Relaxed surfaces of BSb3Cu9Te12 (R3)

Miller indices refer to the conventional cell with roughly a = 15.2 Å, c = 10.3 Å. A slab's termination, or an adsorbate's site, needn't be the most stable one. Unless it was free, the lattice is the bulk crystal's, which may come from another functional.

A (11-20) slab (2 B, 18 Cu, 6 Sb and 24 Te atoms), relaxed in r2SCAN with the first 26 atoms held:
50
Lattice="9.3537 0 0 3.7928 9.5939 0 0 0 29.0489" pbc="T T F"
Te 6.544 9.358 10.823
Sb 4.036 2.249 11.125
Te 1.824 3.973 11.534
Cu 2.972 6.236 11.542
Te 10.408 7.83 12.116
Sb 7.264 0.972 12.208
B 6.828 5.442 12.669
Te 4.905 6.361 13.229
Cu 5.73 8.82 13.174
Cu 10.252 3.311 13.796
Te 9.501 0.871 13.945
Te 8.322 5.01 14.23
Cu 9.294 7.411 14.376
Sb 4.777 1.956 14.673
Te 7.434 9.006 15.068
Cu 3.81 5.858 15.541
Te 2.662 3.575 15.639
Te 11.29 7.559 15.956
Cu 8.406 0.343 16.202
Cu 7.475 4.456 16.591
Te 6.649 2.066 16.798
Te 5.695 6.14 17.207
Cu 6.509 8.536 17.406
Cu 1.907 2.936 17.99
Te 0.847 0.57 18.08
Te 9.324 4.561 18.356
Sb 11.317 6.576 7.072
Te 10.431 4.011 7.482
Te 9.105 8.097 7.877
Te 4.514 2.7 8.407
Cu 6.15 0.738 8.59
Te 3.848 6.82 9.201
Cu 5.39 4.855 9.264
Te 8.334 1.456 9.628
Cu 4.391 9.187 9.609
Cu 9.368 3.832 9.747
Cu 8.545 7.787 10.341
Te 7.473 5.4 10.573
Sb 10.609 7.063 18.668
Te 8.421 8.805 19.049
Cu 5.824 1.46 19.123
Te 3.928 3.093 19.646
Sb 4.569 5.843 19.839
B 9.565 0.638 20.223
Cu 1.733 2.067 20.295
Cu 8.03 3.838 20.355
Te 7.64 1.437 20.896
Cu 6.929 7.98 20.872
Te 6.727 5.592 21.585
Te 1.549 0.059 21.852

A (11-20) slab (2 B, 18 Cu, 6 Sb and 24 Te atoms), relaxed in r2SCAN with the first 25 atoms held:
50
Lattice="9.3537 0 0 3.7928 9.5939 0 0 0 29.0489" pbc="T T F"
Sb 11.317 6.576 5.822
Te 10.431 4.011 6.232
Te 9.105 8.097 6.627
Te 4.514 2.7 7.157
Cu 6.15 0.738 7.34
Cu 5.39 4.855 8.014
Te 3.848 6.82 7.951
Te 8.334 1.456 8.378
Cu 4.391 9.187 8.359
Cu 9.368 3.832 8.497
Cu 8.545 7.787 9.091
Te 7.473 5.4 9.323
Te 6.544 9.358 9.573
Sb 4.036 2.249 9.875
Te 1.824 3.973 10.284
Cu 2.972 6.236 10.292
Te 10.408 7.83 10.866
Sb 7.264 0.972 10.958
B 6.828 5.442 11.419
Cu 5.73 8.82 11.924
Te 4.905 6.361 11.979
Cu 10.252 3.311 12.546
Te 9.501 0.871 12.695
Te 8.322 5.01 12.98
Cu 9.294 7.411 13.126
Sb 4.773 1.929 13.448
Te 7.427 8.979 13.828
Cu 3.846 5.868 14.311
Te 2.671 3.591 14.382
Te 11.297 7.555 14.716
Cu 8.361 0.359 14.907
Cu 7.457 4.479 15.341
Te 6.638 2.08 15.561
Te 5.673 6.13 16.048
Cu 6.539 8.509 16.185
Te 0.843 0.546 16.719
Cu 2.005 2.919 16.746
Te 9.402 4.581 17.006
Sb 10.662 7.068 17.427
Te 8.459 8.787 17.808
Cu 5.826 1.454 17.88
Te 3.927 3.045 18.479
Sb 4.601 5.798 18.693
B 9.566 0.571 18.864
Cu 1.698 2.011 19.012
Cu 8.152 3.802 19.008
Te 7.689 1.425 19.596
Cu 6.947 7.884 19.571
Te 6.843 5.503 20.321
Te 5.312 9.529 20.5

A (11-20) slab with H2O added as an adsorbate (2 B, 18 Cu, 2 H, 1 O, 6 Sb and 24 Te atoms), relaxed in r2SCAN with the first 25 atoms held:
53
Lattice="9.3537 0 0 3.7928 9.5939 0 0 0 29.0489" pbc="T T F"
Te 1.549 0.059 5.947
Te 6.727 5.592 6.214
Te 7.64 1.437 6.903
Cu 6.929 7.98 6.927
Cu 8.03 3.838 7.444
Cu 1.733 2.067 7.504
B 9.565 0.638 7.576
Sb 4.569 5.843 7.96
Te 3.928 3.093 8.153
Cu 5.824 1.46 8.676
Te 8.421 8.805 8.75
Sb 10.609 7.063 9.131
Te 9.324 4.561 9.443
Te 0.847 0.57 9.719
Cu 1.907 2.936 9.809
Cu 6.509 8.536 10.393
Te 5.695 6.14 10.592
Te 6.649 2.066 11.001
Cu 7.475 4.456 11.208
Cu 8.406 0.343 11.597
Te 11.29 7.559 11.843
Te 2.662 3.575 12.16
Cu 3.81 5.858 12.258
Te 7.434 9.006 12.731
Sb 4.777 1.956 13.126
Cu 9.307 7.428 13.448
Te 8.335 5.021 13.546
Te 9.506 0.867 13.852
Cu 10.251 3.311 14.004
Te 4.886 6.352 14.569
Cu 5.736 8.813 14.629
B 6.831 5.451 15.095
Sb 7.25 0.975 15.571
Te 10.416 7.827 15.71
Te 1.761 3.994 16.279
Cu 2.979 6.232 16.326
Sb 4.028 2.348 16.76
Te 6.645 9.36 16.931
Te 7.449 5.39 17.198
Cu 8.559 7.725 17.47
Te 8.397 1.398 18.127
Cu 9.315 3.821 18.058
Cu 4.476 9.128 18.127
Te 3.898 6.772 18.621
Cu 5.646 4.97 18.989
Cu 6.19 0.857 19.221
Te 4.539 2.757 19.449
Te 9.19 8.182 19.895
Te 10.228 4.081 20.39
H 7.146 6.377 20.643
H 7.651 4.941 20.734
O 6.826 5.462 20.689
Sb 11.33 6.577 20.738

A (11-20) slab with H2O added as an adsorbate (2 B, 18 Cu, 2 H, 1 O, 6 Sb and 24 Te atoms), relaxed in r2SCAN with the first 25 atoms held:
53
Lattice="9.3537 0 0 3.7928 9.5939 0 0 0 29.0489" pbc="T T F"
Te 1.549 0.059 5.947
Te 6.727 5.592 6.214
Te 7.64 1.437 6.903
Cu 6.929 7.98 6.927
Cu 8.03 3.838 7.444
Cu 1.733 2.067 7.504
B 9.565 0.638 7.576
Sb 4.569 5.843 7.96
Te 3.928 3.093 8.153
Cu 5.824 1.46 8.676
Te 8.421 8.805 8.75
Sb 10.609 7.063 9.131
Te 9.324 4.561 9.443
Te 0.847 0.57 9.719
Cu 1.907 2.936 9.809
Cu 6.509 8.536 10.393
Te 5.695 6.14 10.592
Te 6.649 2.066 11.001
Cu 7.475 4.456 11.208
Cu 8.406 0.343 11.597
Te 11.29 7.559 11.843
Te 2.662 3.575 12.16
Cu 3.81 5.858 12.258
Te 7.434 9.006 12.731
Sb 4.777 1.956 13.126
Te 8.331 5.024 13.545
Cu 9.308 7.428 13.451
Te 9.504 0.883 13.845
Cu 10.256 3.326 14.018
Te 4.874 6.349 14.574
Cu 5.715 8.803 14.6
B 6.83 5.464 15.088
Sb 7.267 0.954 15.585
Te 10.406 7.816 15.722
Te 1.775 4.009 16.292
Cu 3 6.244 16.377
Sb 4.006 2.296 16.726
Te 6.564 9.349 16.916
Te 7.433 5.4 17.198
Cu 8.522 7.771 17.461
Cu 9.283 3.801 18.033
Te 8.418 1.376 18.121
Cu 5.326 4.935 18.517
Cu 4.71 9.315 18.642
Te 3.851 6.946 18.663
Cu 6.214 0.829 19.199
Te 4.551 2.746 19.421
Te 9.118 8.195 19.898
Te 10.189 4.101 20.36
O 1.743 0.408 20.47
H 1.921 1.363 20.474
H 6.387 9.584 20.661
Sb 11.268 6.588 20.752

A (11-20) slab with NH3 added as an adsorbate (2 B, 18 Cu, 3 H, 1 N, 6 Sb and 24 Te atoms), relaxed in r2SCAN with the first 25 atoms held:
54
Lattice="9.3537 0 0 3.7928 9.5939 0 0 0 29.0489" pbc="T T F"
Te 1.549 0.059 5.947
Te 6.727 5.592 6.214
Te 7.64 1.437 6.903
Cu 6.929 7.98 6.927
Cu 8.03 3.838 7.444
Cu 1.733 2.067 7.504
B 9.565 0.638 7.576
Sb 4.569 5.843 7.96
Te 3.928 3.093 8.153
Cu 5.824 1.46 8.676
Te 8.421 8.805 8.75
Sb 10.609 7.063 9.131
Te 9.324 4.561 9.443
Te 0.847 0.57 9.719
Cu 1.907 2.936 9.809
Cu 6.509 8.536 10.393
Te 5.695 6.14 10.592
Te 6.649 2.066 11.001
Cu 7.475 4.456 11.208
Cu 8.406 0.343 11.597
Te 11.29 7.559 11.843
Te 2.662 3.575 12.16
Cu 3.81 5.858 12.258
Te 7.434 9.006 12.731
Sb 4.777 1.956 13.126
Cu 9.306 7.426 13.448
Te 8.334 5.02 13.543
Te 9.506 0.878 13.843
Cu 10.257 3.32 14.017
Te 4.881 6.348 14.572
Cu 5.72 8.804 14.608
B 6.835 5.46 15.088
Sb 7.274 0.95 15.593
Te 10.396 7.815 15.722
Te 1.781 4.001 16.289
Cu 2.993 6.24 16.355
Sb 4.008 2.278 16.724
Te 6.543 9.345 16.936
Te 7.439 5.395 17.197
Cu 8.512 7.773 17.466
Cu 9.286 3.787 18.028
Te 8.45 1.352 18.118
Cu 5.326 4.935 18.508
Te 3.851 6.949 18.633
Cu 4.763 9.315 18.767
Cu 6.238 0.836 19.188
Te 4.562 2.743 19.415
Te 9.137 8.205 19.898
Te 10.17 4.11 20.363
H 1.981 1.326 20.539
N 1.74 0.335 20.558
Sb 11.279 6.583 20.723
H 6.392 9.423 20.761
H 1.116 0.196 21.345

A (11-20) slab with NH3 added as an adsorbate (2 B, 18 Cu, 3 H, 1 N, 6 Sb and 24 Te atoms), relaxed in r2SCAN with the first 25 atoms held:
54
Lattice="9.3537 0 0 3.7928 9.5939 0 0 0 29.0489" pbc="T T F"
Sb 11.317 6.576 5.822
Te 10.431 4.011 6.232
Te 9.105 8.097 6.627
Te 4.514 2.7 7.157
Cu 6.15 0.738 7.34
Cu 5.39 4.855 8.014
Te 3.848 6.82 7.951
Te 8.334 1.456 8.378
Cu 4.391 9.187 8.359
Cu 9.368 3.832 8.497
Cu 8.545 7.787 9.091
Te 7.473 5.4 9.323
Te 6.544 9.358 9.573
Sb 4.036 2.249 9.875
Te 1.824 3.973 10.284
Cu 2.972 6.236 10.292
Te 10.408 7.83 10.866
Sb 7.264 0.972 10.958
B 6.828 5.442 11.419
Cu 5.73 8.82 11.924
Te 4.905 6.361 11.979
Cu 10.252 3.311 12.546
Te 9.501 0.871 12.695
Te 8.322 5.01 12.98
Cu 9.294 7.411 13.126
Sb 4.757 1.956 13.452
Te 7.437 8.988 13.817
Cu 3.833 5.846 14.308
Te 2.647 3.576 14.426
Te 11.306 7.56 14.696
Cu 8.373 0.362 14.92
Cu 7.438 4.474 15.328
Te 6.63 2.082 15.56
Te 5.681 6.149 16.014
Cu 6.559 8.521 16.18
Te 0.869 0.569 16.681
Cu 1.947 2.914 16.856
Te 9.393 4.617 16.981
Sb 10.668 7.095 17.404
Te 8.489 8.838 17.791
Cu 5.781 1.559 17.893
Te 3.816 3.032 18.564
Sb 4.583 5.738 18.628
B 0.282 0.658 18.814
Cu 8.143 3.837 18.995
Cu 0.998 2.464 19.532
Cu 6.979 7.939 19.548
Te 7.707 1.442 19.571
Te 6.828 5.553 20.297
H 10.692 4.869 20.447
Te 5.334 9.584 20.455
N 10.658 3.952 20.884
H 2.198 3.806 21.344
H 9.936 3.988 21.597
